Relaxed structures from a DFT study of interstitial O at the 90° Shockley partial in Ge (Fd-3m)

They can include metastable forms and reference structures, such as a clean host or a free molecule. Learned potentials proposed many of the starting structures, and made any amorphous part.

The defect in the dipole's cell (Ge576O), relaxed in r2SCAN:
577
Lattice="19.6782 -19.7375 0.0104 21.9969 19.7375 -0.0297 0 0 16.0607" pbc="T T T"
Ge 20.519 -16.857 0.017
Ge 22.798 -16.019 0.013
Ge 15.756 -13.56 0.015
Ge 22.705 -13.561 0.009
Ge 18.071 -12.733 0.015
Ge 24.982 -12.694 0.006
Ge 11.015 -10.296 0.015
Ge 18.032 -10.267 0.01
Ge 24.954 -10.252 0.003
Ge 20.353 -9.449 0.008
Ge 20.377 -6.987 0.007
Ge 27.272 -6.995 -0.005
Ge 15.733 -6.16 0.002
Ge 22.701 -6.165 0.003
Ge 29.578 -6.189 0.015
Ge 8.614 -6.147 0.007
Ge 15.83 -3.691 0.003
Ge 22.801 -3.705 0.003
Ge 29.609 -3.743 0.021
Ge 3.832 -2.88 0.019
Ge 18.2 -2.882 0.003
Ge 25.133 -2.882 -0.007
Ge 18.508 -0.429 0.012
Ge 1.135 0.413 0.032
Ge 20.838 0.413 -0.006
Ge 35.603 2.822 0.04
Ge 7.679 2.917 -0.007
Ge 21.119 2.867 0.013
Ge 14.355 3.021 0.016
Ge 30.644 3.584 0.014
Ge 23.454 3.698 0.022
Ge 37.885 3.713 0.016
Ge 16.657 3.767 0.004
Ge 30.665 6.085 0.01
Ge 16.72 6.204 0.006
Ge 23.605 6.16 -0.001
Ge 33.013 6.937 -0.012
Ge 19.026 7.008 -0.002
Ge 25.951 6.975 0.002
Ge 25.982 9.443 -0.002
Ge 12.162 9.461 -0.015
Ge 19.048 9.456 0
Ge 14.46 10.261 0.021
Ge 21.352 10.281 -0.008
Ge 28.318 10.256 0.007
Ge 21.317 12.738 -0.01
Ge 28.292 12.735 -0.006
Ge 16.723 13.508 -0.016
Ge 23.622 13.562 -0.012
Ge 23.526 16.023 -0.014
Ge 18.901 16.832 -0.015
Ge 3.5 -0.416 0.081
Ge 7.953 0.448 0.07
Ge 14.434 12.694 0.055
Ge 31.922 -2.98 0.151
Ge 13.922 0.643 0.274
Ge 32.491 -0.638 0.678
Ge 11.603 0.65 1.303
Ge 34.8 -0.628 1.724
Ge 11.043 3.003 1.839
Ge 12.199 -6.084 1.942
Ge 12.232 -3.579 1.874
Ge 28.805 -0.448 1.949
Ge 24.334 0.404 1.933
Ge 8.722 7.068 1.937
Ge 17.085 -16.854 2.037
Ge 19.37 -16.013 2.032
Ge 19.25 -13.556 2.02
Ge 26.132 -13.527 1.998
Ge 14.517 -12.795 2.018
Ge 21.55 -12.73 2.015
Ge 14.509 -10.298 2.009
Ge 21.512 -10.273 2.011
Ge 28.382 -10.248 1.982
Ge 16.848 -9.463 2.019
Ge 30.694 -9.491 2.001
Ge 9.844 -9.439 2.024
Ge 23.814 -9.438 2.012
Ge 30.685 -7.073 2.007
Ge 16.878 -6.983 2.021
Ge 23.838 -6.987 2.01
Ge 9.846 -6.929 2.011
Ge 19.222 -6.171 2.017
Ge 26.147 -6.169 2.002
Ge 5.036 -3.691 2.033
Ge 19.325 -3.703 2.02
Ge 26.236 -3.716 2.003
Ge 35.223 -3.018 2.009
Ge 21.674 -2.877 2.008
Ge 28.549 -2.91 2.039
Ge 7.358 -2.829 2.042
Ge 14.675 -2.817 1.987
Ge 21.96 -0.422 1.989
Ge 17.483 0.424 2.04
Ge 39.378 0.417 1.988
Ge 4.276 2.885 2.014
Ge 17.705 2.882 2.021
Ge 24.659 2.857 1.99
Ge 34.189 3.53 1.998
Ge 27.064 3.64 1.972
Ge 20.022 3.707 2.021
Ge 6.518 3.768 1.978
Ge 13.27 3.901 1.996
Ge 27.134 6.123 1.992
Ge 34.173 6.051 1.991
Ge 20.143 6.164 2.008
Ge 13.3 6.306 2.01
Ge 29.498 6.916 2.032
Ge 15.609 7.039 2.013
Ge 22.465 6.994 2.005
Ge 29.512 9.422 2.011
Ge 15.612 9.467 2.025
Ge 22.5 9.456 2.004
Ge 17.905 10.283 2.008
Ge 24.822 10.279 2.002
Ge 17.867 12.726 2.007
Ge 24.797 12.746 2
Ge 20.155 13.555 2
Ge 27.118 13.577 2.001
Ge 20.056 16.005 1.993
Ge 22.335 16.844 1.993
Ge 22.025 19.306 2.003
Ge 32.972 -6.276 2.101
Ge 15.171 -0.385 2.086
Ge 4.676 0.432 2.088
Ge 31.716 2.761 2.102
Ge 32.955 -3.852 2.161
Ge 7.089 -0.358 2.196
Ge 31.102 0.355 2.409
Ge 11.737 -0.357 3.606
Ge 35.765 0.352 3.829
Ge 11.129 -2.766 3.909
Ge 38.181 -0.438 3.937
Ge 27.663 0.38 3.931
Ge 9.89 3.855 3.861
Ge 9.877 6.278 3.92
Ge 20.54 -16.852 4.034
Ge 22.812 -16.009 4.033
Ge 15.74 -13.584 4.02
Ge 22.702 -13.559 4.023
Ge 18.06 -12.75 4.023
Ge 24.988 -12.727 4.016
Ge 11.013 -10.306 4.026
Ge 18.029 -10.283 4.02
Ge 24.946 -10.284 4.014
Ge 20.35 -9.46 4.018
Ge 27.237 -9.464 3.997
Ge 13.34 -9.43 4.008
Ge 20.38 -6.999 4.017
Ge 27.237 -7.037 4.008
Ge 13.353 -6.925 3.984
Ge 29.546 -6.304 4.011
Ge 22.699 -6.167 4.015
Ge 8.684 -6.059 4.029
Ge 15.715 -6.131 4.026
Ge 29.571 -3.899 4.024
Ge 36.335 -3.77 4.044
Ge 22.801 -3.71 4.011
Ge 15.787 -3.649 4.033
Ge 8.671 -3.537 4.022
Ge 3.804 -2.89 4.031
Ge 18.181 -2.864 4.028
Ge 25.123 -2.886 4.006
Ge 3.482 -0.426 4.037
Ge 25.348 -0.429 3.98
Ge 1.157 0.422 4.011
Ge 20.868 0.415 4.032
Ge 28.166 2.812 4.027
Ge 35.5 2.824 3.98
Ge 14.285 2.91 3.981
Ge 21.164 2.87 4.013
Ge 7.627 3.016 4.013
Ge 16.593 3.715 4.019
Ge 23.519 3.695 4.002
Ge 37.825 3.684 3.989
Ge 16.697 6.169 4.02
Ge 23.625 6.163 4.004
Ge 33.007 6.921 4.009
Ge 19.007 6.987 4.013
Ge 25.972 6.975 3.998
Ge 12.163 7.075 4.014
Ge 19.036 9.438 4.011
Ge 12.155 9.494 4.021
Ge 26.005 9.456 4.002
Ge 14.468 10.25 4.041
Ge 21.341 10.27 4.012
Ge 28.344 10.291 4.01
Ge 21.308 12.727 4.008
Ge 28.34 12.788 4.003
Ge 16.72 13.526 4.024
Ge 23.61 13.552 4.005
Ge 23.507 16.009 4
Ge 18.903 16.847 3.999
Ge 18.495 -0.411 4.085
Ge 14.028 0.447 4.062
Ge 30.617 3.572 4.141
Ge 30.652 6.077 4.076
Ge 14.449 12.672 4.076
Ge 31.8 -3 4.183
Ge 8.052 0.627 4.3
Ge 31.236 -0.648 4.717
Ge 10.361 0.64 5.342
Ge 28.913 -0.645 5.745
Ge 39.357 0.408 5.943
Ge 10.922 2.982 5.871
Ge 17.044 -16.864 6.025
Ge 19.342 -16.028 6.032
Ge 19.237 -13.568 6.033
Ge 26.131 -13.511 6.038
Ge 14.564 -12.742 6.026
Ge 21.539 -12.742 6.031
Ge 14.534 -10.264 6.012
Ge 21.5 -10.285 6.029
Ge 28.39 -10.258 5.999
Ge 23.802 -9.458 6.021
Ge 30.688 -9.457 6.037
Ge 9.843 -9.446 6.035
Ge 16.867 -9.447 6.024
Ge 16.893 -6.978 6.021
Ge 23.819 -7.011 6.023
Ge 30.68 -7.037 6.045
Ge 9.846 -6.941 6.032
Ge 19.235 -6.168 6.023
Ge 26.124 -6.205 6.016
Ge 12.194 -6.092 6.008
Ge 26.181 -3.769 6.019
Ge 5.019 -3.714 6.027
Ge 19.34 -3.707 6.022
Ge 12.22 -3.589 5.983
Ge 28.484 -3.023 6.006
Ge 21.688 -2.876 6.02
Ge 35.17 -2.919 6.029
Ge 7.32 -2.825 6.019
Ge 34.893 -0.451 5.953
Ge 21.98 -0.423 6.03
Ge 24.315 0.42 6.009
Ge 4.284 2.898 6.029
Ge 17.696 2.874 6.024
Ge 24.637 2.872 6.023
Ge 13.229 3.746 5.998
Ge 20.027 3.698 6.012
Ge 27.017 3.683 6.018
Ge 34.329 3.664 6.024
Ge 6.531 3.792 6.043
Ge 34.242 6.14 6.012
Ge 13.268 6.191 6.006
Ge 20.143 6.16 6.018
Ge 27.116 6.153 6.019
Ge 8.738 7.048 5.955
Ge 15.574 6.995 6.028
Ge 22.47 6.981 6.014
Ge 29.471 6.962 6.048
Ge 15.594 9.435 6.045
Ge 22.501 9.444 6.015
Ge 29.502 9.45 6.026
Ge 17.896 10.251 6.02
Ge 24.824 10.263 6.011
Ge 17.869 12.694 6.017
Ge 24.792 12.73 6.008
Ge 20.15 13.556 6.013
Ge 27.11 13.557 6.01
Ge 20.06 16.013 6.01
Ge 22.342 16.85 6.008
Ge 22.044 19.317 5.982
Ge 32.978 -6.26 6.089
Ge 32.951 -3.837 6.146
Ge 14.63 -2.815 6.065
Ge 6.808 -0.387 6.128
Ge 4.506 0.43 6.068
Ge 17.31 0.429 6.091
Ge 32.002 2.798 6.131
Ge 14.887 -0.347 6.2
Ge 32.613 0.385 6.437
Ge 10.231 -0.391 7.619
Ge 27.938 0.337 7.848
Ge 10.852 -2.804 7.915
Ge 36.045 0.377 7.926
Ge 9.893 3.843 7.912
Ge 20.518 -16.857 8.043
Ge 22.798 -16.019 8.042
Ge 15.752 -13.561 8.039
Ge 22.705 -13.561 8.038
Ge 18.068 -12.734 8.042
Ge 24.982 -12.694 8.036
Ge 11.016 -10.297 8.044
Ge 18.031 -10.268 8.038
Ge 24.953 -10.252 8.032
Ge 13.352 -9.454 8.023
Ge 20.351 -9.45 8.036
Ge 27.254 -9.434 8.007
Ge 13.38 -6.966 7.999
Ge 20.377 -6.988 8.037
Ge 27.271 -6.995 8.023
Ge 15.733 -6.16 8.03
Ge 22.701 -6.165 8.032
Ge 29.576 -6.189 8.047
Ge 8.615 -6.147 8.038
Ge 36.322 -3.79 8.014
Ge 8.53 -3.67 8.027
Ge 15.83 -3.691 8.03
Ge 22.802 -3.704 8.033
Ge 3.833 -2.88 8.05
Ge 18.2 -2.881 8.028
Ge 25.134 -2.882 8.024
Ge 18.508 -0.428 8.033
Ge 25.509 -0.437 7.956
Ge 38.348 -0.438 7.987
Ge 20.838 0.415 8.01
Ge 28.223 2.803 7.982
Ge 35.578 2.821 8.011
Ge 7.679 2.917 8.026
Ge 21.133 2.867 8.023
Ge 14.355 3.021 8.045
Ge 23.475 3.697 8.019
Ge 37.866 3.712 8.014
Ge 16.657 3.767 8.031
Ge 30.663 6.091 8.036
Ge 16.721 6.203 8.035
Ge 23.61 6.159 8.028
Ge 9.87 6.265 7.965
Ge 33.013 6.936 8.018
Ge 12.167 7.041 8.008
Ge 19.026 7.008 8.027
Ge 25.956 6.972 8.028
Ge 25.985 9.441 8.025
Ge 12.161 9.462 8.016
Ge 19.048 9.456 8.03
Ge 21.352 10.281 8.022
Ge 28.319 10.256 8.037
Ge 21.317 12.738 8.02
Ge 28.292 12.735 8.024
Ge 16.72 13.512 8.016
Ge 23.622 13.562 8.017
Ge 23.527 16.023 8.016
Ge 18.898 16.833 8.015
Ge 29.607 -3.743 8.057
Ge 3.5 -0.416 8.111
Ge 1.135 0.413 8.061
Ge 7.953 0.448 8.101
Ge 30.645 3.592 8.069
Ge 14.459 10.262 8.054
Ge 14.433 12.695 8.089
Ge 31.916 -2.972 8.187
Ge 13.922 0.643 8.303
Ge 32.459 -0.626 8.726
Ge 11.604 0.65 9.334
Ge 34.783 -0.617 9.757
Ge 12.233 -3.579 9.904
Ge 11.045 3.002 9.871
Ge 17.069 -16.853 10.049
Ge 19.247 -13.557 10.047
Ge 26.131 -13.526 10.028
Ge 14.527 -12.789 10.047
Ge 21.548 -12.732 10.044
Ge 14.513 -10.293 10.039
Ge 21.51 -10.275 10.04
Ge 28.381 -10.247 10.012
Ge 16.85 -9.462 10.048
Ge 30.693 -9.49 10.032
Ge 23.812 -9.44 10.041
Ge 30.685 -7.071 10.039
Ge 23.836 -6.99 10.039
Ge 9.847 -6.93 10.041
Ge 19.22 -6.173 10.045
Ge 26.147 -6.172 10.031
Ge 12.2 -6.084 9.971
Ge 19.319 -3.705 10.047
Ge 26.235 -3.719 10.035
Ge 35.218 -3.008 10.04
Ge 21.664 -2.882 10.035
Ge 14.677 -2.817 10.016
Ge 21.939 -0.425 10.011
Ge 28.788 -0.437 9.997
Ge 24.305 0.392 9.957
Ge 39.376 0.419 10.016
Ge 4.273 2.885 10.044
Ge 17.711 2.881 10.043
Ge 24.617 2.85 10.01
Ge 34.259 3.537 10.002
Ge 27.003 3.643 9.975
Ge 20.031 3.705 10.037
Ge 6.516 3.769 10.01
Ge 13.273 3.9 10.027
Ge 27.13 6.124 10.026
Ge 34.187 6.059 10.017
Ge 20.144 6.162 10.035
Ge 13.301 6.306 10.04
Ge 15.61 7.038 10.043
Ge 22.464 6.993 10.032
Ge 8.722 7.069 9.967
Ge 29.511 9.421 10.043
Ge 22.5 9.455 10.033
Ge 17.905 10.282 10.038
Ge 24.822 10.278 10.03
Ge 17.867 12.726 10.036
Ge 24.797 12.745 10.029
Ge 20.155 13.555 10.03
Ge 27.118 13.577 10.032
Ge 20.055 16.005 10.022
Ge 22.334 16.845 10.022
Ge 22.023 19.308 10.031
Ge 19.359 -16.014 10.053
Ge 9.845 -9.441 10.054
Ge 16.877 -6.983 10.05
Ge 32.97 -6.27 10.134
Ge 5.037 -3.691 10.063
Ge 28.55 -2.905 10.076
Ge 7.358 -2.829 10.072
Ge 15.173 -0.385 10.113
Ge 4.675 0.433 10.118
Ge 17.486 0.423 10.066
Ge 31.839 2.777 10.095
Ge 29.501 6.915 10.061
Ge 15.613 9.466 10.055
Ge 32.951 -3.844 10.197
Ge 7.089 -0.357 10.226
Ge 31.081 0.399 10.462
Ge 11.74 -0.358 11.636
Ge 11.131 -2.767 11.939
Ge 35.77 0.353 11.86
Ge 9.891 3.855 11.891
Ge 24.986 -12.727 12.046
Ge 24.945 -10.284 12.044
Ge 20.345 -9.47 12.049
Ge 27.237 -9.463 12.027
Ge 13.352 -9.419 12.038
Ge 20.367 -7.012 12.048
Ge 27.238 -7.036 12.039
Ge 13.358 -6.918 12.014
Ge 29.547 -6.3 12.042
Ge 22.682 -6.193 12.046
Ge 22.763 -3.746 12.041
Ge 25.074 -2.953 12.036
Ge 25.241 -0.521 12.004
Ge 38.183 -0.438 11.966
Ge 27.515 0.251 11.957
Ge 1.156 0.423 12.04
Ge 35.527 2.827 12.016
Ge 14.292 2.909 12.011
Ge 21.148 2.867 12.042
Ge 7.626 3.016 12.044
Ge 16.602 3.713 12.047
Ge 23.493 3.695 12.031
Ge 37.841 3.686 12.019
Ge 16.698 6.167 12.049
Ge 23.616 6.163 12.035
Ge 9.877 6.279 11.951
Ge 33.037 6.945 12.039
Ge 19.008 6.984 12.042
Ge 25.962 6.978 12.027
Ge 12.163 7.075 12.044
Ge 19.037 9.436 12.04
Ge 26.002 9.458 12.031
Ge 21.341 10.269 12.041
Ge 28.342 10.29 12.041
Ge 21.308 12.726 12.038
Ge 28.34 12.788 12.034
Ge 23.61 13.551 12.034
Ge 23.506 16.009 12.029
Ge 18.905 16.848 12.028
Ge 20.528 -16.851 12.061
Ge 22.803 -16.01 12.061
Ge 15.744 -13.583 12.051
Ge 22.7 -13.559 12.053
Ge 18.061 -12.752 12.053
Ge 11.028 -10.29 12.056
Ge 18.026 -10.287 12.051
Ge 8.685 -6.059 12.06
Ge 15.718 -6.128 12.056
Ge 29.574 -3.894 12.059
Ge 36.336 -3.768 12.07
Ge 15.787 -3.647 12.064
Ge 8.672 -3.537 12.053
Ge 3.803 -2.89 12.06
Ge 18.18 -2.864 12.058
Ge 3.481 -0.425 12.066
Ge 18.491 -0.411 12.115
Ge 14.032 0.446 12.092
Ge 20.861 0.412 12.062
Ge 27.784 2.667 12.082
Ge 30.683 6.12 12.108
Ge 12.156 9.494 12.051
Ge 14.468 10.25 12.07
Ge 14.45 12.672 12.105
Ge 16.72 13.527 12.053
Ge 31.797 -2.977 12.217
Ge 31.008 3.653 12.207
Ge 8.053 0.627 12.33
O 29.55 2.625 12.378
Ge 31.211 -0.621 12.751
Ge 10.362 0.64 13.372
Ge 28.886 -0.635 13.763
Ge 10.924 2.982 13.899
Ge 14.543 -10.253 14.045
Ge 28.389 -10.257 14.03
Ge 26.123 -6.21 14.049
Ge 12.193 -6.093 14.039
Ge 12.22 -3.59 14.014
Ge 28.48 -3.017 14.036
Ge 7.32 -2.825 14.049
Ge 34.901 -0.458 13.982
Ge 24.289 0.404 14.043
Ge 39.359 0.408 13.973
Ge 13.233 3.745 14.027
Ge 13.269 6.191 14.035
Ge 20.141 6.159 14.05
Ge 27.099 6.155 14.048
Ge 34.266 6.159 14.05
Ge 8.737 7.048 13.985
Ge 22.466 6.982 14.046
Ge 22.5 9.444 14.045
Ge 17.897 10.25 14.049
Ge 24.822 10.263 14.043
Ge 17.87 12.692 14.045
Ge 24.791 12.73 14.039
Ge 20.151 13.555 14.043
Ge 27.11 13.557 14.04
Ge 20.062 16.013 14.039
Ge 22.343 16.85 14.038
Ge 22.046 19.317 14.012
Ge 17.041 -16.864 14.066
Ge 19.339 -16.029 14.067
Ge 19.236 -13.569 14.065
Ge 26.13 -13.511 14.068
Ge 14.582 -12.728 14.059
Ge 21.539 -12.744 14.063
Ge 21.498 -10.287 14.06
Ge 9.841 -9.45 14.065
Ge 23.801 -9.461 14.053
Ge 30.688 -9.458 14.066
Ge 16.873 -9.442 14.056
Ge 16.894 -6.975 14.053
Ge 23.817 -7.014 14.055
Ge 30.681 -7.037 14.074
Ge 9.845 -6.943 14.063
Ge 32.979 -6.259 14.116
Ge 19.234 -6.169 14.055
Ge 26.178 -3.776 14.05
Ge 5.018 -3.713 14.057
Ge 19.333 -3.708 14.055
Ge 21.677 -2.882 14.053
Ge 35.176 -2.924 14.06
Ge 14.631 -2.816 14.097
Ge 21.96 -0.43 14.068
Ge 4.505 0.43 14.097
Ge 17.313 0.428 14.126
Ge 4.279 2.898 14.058
Ge 17.697 2.873 14.058
Ge 24.558 2.865 14.077
Ge 20.027 3.697 14.05
Ge 26.901 3.693 14.098
Ge 34.446 3.692 14.104
Ge 6.527 3.792 14.072
Ge 15.575 6.993 14.058
Ge 29.466 6.952 14.084
Ge 15.595 9.433 14.074
Ge 29.497 9.443 14.057
Ge 32.954 -3.836 14.169
Ge 6.807 -0.387 14.158
Ge 14.889 -0.347 14.233
Ge 32.168 2.83 14.237
Ge 32.628 0.387 14.458
Ge 10.23 -0.391 15.649
Ge 10.852 -2.804 15.945
Ge 27.933 0.342 15.871
Ge 9.893 3.843 15.94
Ge 27.255 -9.434 16.039
Ge 13.38 -6.966 16.031
Ge 36.328 -3.795 16.043
Ge 25.508 -0.437 15.983
Ge 38.354 -0.439 16.017
Ge 36.053 0.377 15.955
Ge 28.214 2.806 15.989
Ge 9.869 6.265 15.994
Ge 12.167 7.04 16.038
Ge 13.352 -9.454 16.054
Ge 8.53 -3.671 16.057
